Relaxed crystal structures

Eu3Dy2Si3 (P4/mmm), relaxed in r2SCAN:
{"group": "P4/mmm", "cell": {"a": 4.442, "c": 11.88}, "sites": [["Eu", "1a", 0, 0, 0], ["Eu", "2h", 0.5, 0.5, 0.2488], ["Dy", "2e", 0, 0.5, 0.5], ["Si", "1c", 0.5, 0.5, 0], ["Si", "2g", 0, 0, 0.3304]]}

Eu3Dy2Si3 (P63/mcm), relaxed in r2SCAN:
{"group": "P6_3/mcm", "cell": {"a": 8.619, "c": 6.701}, "sites": [["Dy", "4d", "1/3", "2/3", 0], ["Eu", "6g", 0.2475, 0, 0.25], ["Si", "6g", 0.597, 0, 0.25]]}

Eu3Dy2Si3 (Pnma), relaxed in r2SCAN:
{"group": "Pnma", "cell": {"a": 11.969, "b": 8.925, "c": 8.039}, "sites": [["Eu", "8d", 0.0776, 0.05, 0.1867], ["Dy", "4c", 0.2248, 0.25, 0.8031], ["Eu", "4c", 0.299, 0.25, 0.3432], ["Dy", "4c", -0.0021, 0.25, 0.536], ["Si", "8d", 0.33, 0.0065, 0.0514], ["Si", "4c", 0.4851, 0.25, 0.6016]]}

Eu3Dy2Si3 (P4/mbm), relaxed in r2SCAN:
{"group": "P4/mbm", "cell": {"a": 7.707, "c": 14.191}, "sites": [["Eu", "2a", 0, 0, 0], ["Eu", "2b", 0, 0, 0.5], ["Dy", "8k", 0.1761, 0.6761, 0.1348], ["Eu", "8k", 0.3273, 0.8273, 0.3463], ["Si", "4g", 0.3835, 0.8835, 0], ["Si", "4h", 0.111, 0.611, 0.5], ["Si", "4e", 0, 0, 0.2295]]}

Eu3Dy2Si3 (I4/mcm), relaxed in r2SCAN:
{"group": "I4/mcm", "cell": {"a": 7.695, "c": 71.445}, "sites": [["Eu", "4c", 0, 0, 0], ["Si", "8h", 0.3887, 0.8887, 0], ["Eu", "16l", 0.1722, 0.6722, 0.0306], ["Si", "8f", 0, 0, 0.0546], ["Dy", "16l", 0.3275, 0.8275, 0.0721], ["Dy", "8f", 0, 0, 0.0987], ["Si", "16l", 0.1239, 0.6239, 0.0987], ["Dy", "16l", 0.3273, 0.8273, 0.1254], ["Si", "8f", 0, 0, 0.1425], ["Eu", "16l", 0.174, 0.674, 0.1675], ["Eu", "8f", 0, 0, 0.2005], ["Si", "16l", 0.3891, 0.8891, 0.1976], ["Eu", "16l", 0.1744, 0.6744, 0.2286], ["Si", "4a", 0, 0, 0.25]]}

Eu3Dy2Si3 (P4/mbm), relaxed in r2SCAN:
{"group": "P4/mbm", "cell": {"a": 7.491, "c": 15.407}, "sites": [["Dy", "4g", 0.1791, 0.6791, 0], ["Dy", "4e", 0, 0, 0.1485], ["Si", "8k", 0.3848, 0.8848, 0.134], ["Eu", "8k", 0.1708, 0.6708, 0.2831], ["Si", "4e", 0, 0, 0.3696], ["Eu", "4h", 0.3044, 0.8044, 0.5]]}

Eu3Dy2Si3 (C2/m), relaxed in r2SCAN:
{"group": "C2/m", "cell": {"a": 10.863, "b": 10.947, "c": 14.191, "beta": 90.01}, "sites": [["Eu", "4e", 0.25, 0.25, 0], ["Eu", "4i", 0.1705, 0, 0.3558], ["Eu", "4i", 0.3261, 0, 0.8469], ["Eu", "4i", 0.3278, 0, 0.1552], ["Eu", "8j", 0.0001, 0.1738, 0.8473], ["Dy", "4f", 0.25, 0.25, 0.5], ["Dy", "4i", 0.1717, 0, 0.6345], ["Dy", "8j", 0.0011, 0.327, 0.3645], ["Si", "4g", 0, 0.3894, 0], ["Si", "4h", 0, 0.1277, 0.5], ["Si", "4i", 0.1115, 0, 0.0004], ["Si", "4i", 0.3783, 0, 0.5006], ["Si", "8j", 0.2472, 0.2413, 0.7266]]}

Eu3Dy2Si3 (Fmm2), relaxed in r2SCAN:
{"group": "Fmm2", "cell": {"a": 10.828, "b": 10.772, "c": 14.379}, "sites": [["Dy", "8b", 0.25, 0.25, 0.006], ["Si", "8b", 0.25, 0.25, 0.2367], ["Dy", "8d", 0.3225, 0, 0.1415], ["Eu", "8d", 0.3258, 0, 0.8529], ["Eu", "8c", 0, 0.1733, 0.1477], ["Eu", "8c", 0, 0.1731, 0.849], ["Si", "8d", 0.1178, 0, 0.0009], ["Si", "8c", 0, 0.3852, 0.0062]]}

Eu3Dy2Si3 (I422), relaxed in r2SCAN:
{"group": "I422", "cell": {"a": 7.693, "c": 71.475}, "sites": [["Eu", "4e", 0, 0, 0.2561], ["Si", "8j", 0.3878, 0.8878, 0.25], ["Eu", "16k", 0.162, 0.6821, 0.2197], ["Si", "4e", 0, 0, 0.1944], ["Si", "4e", 0, 0, 0.3042], ["Dy", "16k", 0.3281, 0.8271, 0.178], ["Dy", "4e", 0, 0, 0.1511], ["Dy", "4e", 0, 0, 0.3484], ["Si", "16k", 0.124, 0.6239, 0.1513], ["Dy", "16k", 0.3277, 0.8269, 0.1246], ["Si", "4e", 0, 0, 0.1074], ["Si", "4e", 0, 0, 0.3924], ["Eu", "16k", 0.1741, 0.6738, 0.0825], ["Eu", "4e", 0, 0, 0.0497], ["Eu", "4e", 0, 0, 0.4505], ["Si", "16k", 0.3891, 0.889, 0.0523], ["Eu", "16k", 0.1743, 0.6746, 0.0214], ["Si", "2a", 0, 0, 0], ["Si", "2b", 0, 0, 0.5]]}

Eu3Dy2Si3 (Cmm2), relaxed in r2SCAN:
{"group": "Cmm2", "cell": {"a": 10.849, "b": 10.954, "c": 14.193}, "sites": [["Eu", "4c", 0.25, 0.25, 0.012], ["Dy", "4c", 0.25, 0.25, 0.5034], ["Eu", "4d", 0.1684, 0, 0.3648], ["Dy", "4d", 0.172, 0, 0.6419], ["Dy", "4e", 0, 0.3271, 0.3718], ["Dy", "4e", 0, 0.3278, 0.6439], ["Eu", "4d", 0.3273, 0, 0.1619], ["Eu", "4d", 0.3262, 0, 0.853], ["Eu", "4e", 0, 0.1744, 0.1584], ["Eu", "4e", 0, 0.173, 0.8533], ["Si", "4e", 0, 0.3896, 0.0063], ["Si", "4d", 0.1116, 0, 0.0059], ["Si", "4e", 0, 0.1294, 0.512], ["Si", "4d", 0.3784, 0, 0.509], ["Si", "4c", 0.25, 0.25, 0.2768], ["Si", "4c", 0.25, 0.25, 0.7307]]}

Eu3Dy2Si3 (I4/m), relaxed in r2SCAN:
{"group": "I4/m", "cell": {"a": 7.648, "c": 43.379}, "sites": [["Eu", "4e", 0, 0, 0.1546], ["Eu", "16i", 0.1628, 0.3181, 0.3866], ["Eu", "16i", 0.1619, 0.6887, 0.2143], ["Dy", "2a", 0, 0, 0], ["Dy", "2b", 0, 0, 0.5], ["Dy", "4e", 0, 0, 0.3266], ["Dy", "16i", 0.1722, 0.326, 0.0442], ["Si", "4e", 0, 0, 0.0737], ["Si", "4e", 0, 0, 0.2567], ["Si", "4e", 0, 0, 0.4285], ["Si", "8h", 0.1229, 0.6232, 0], ["Si", "16i", 0.1068, 0.6201, 0.3361]]}
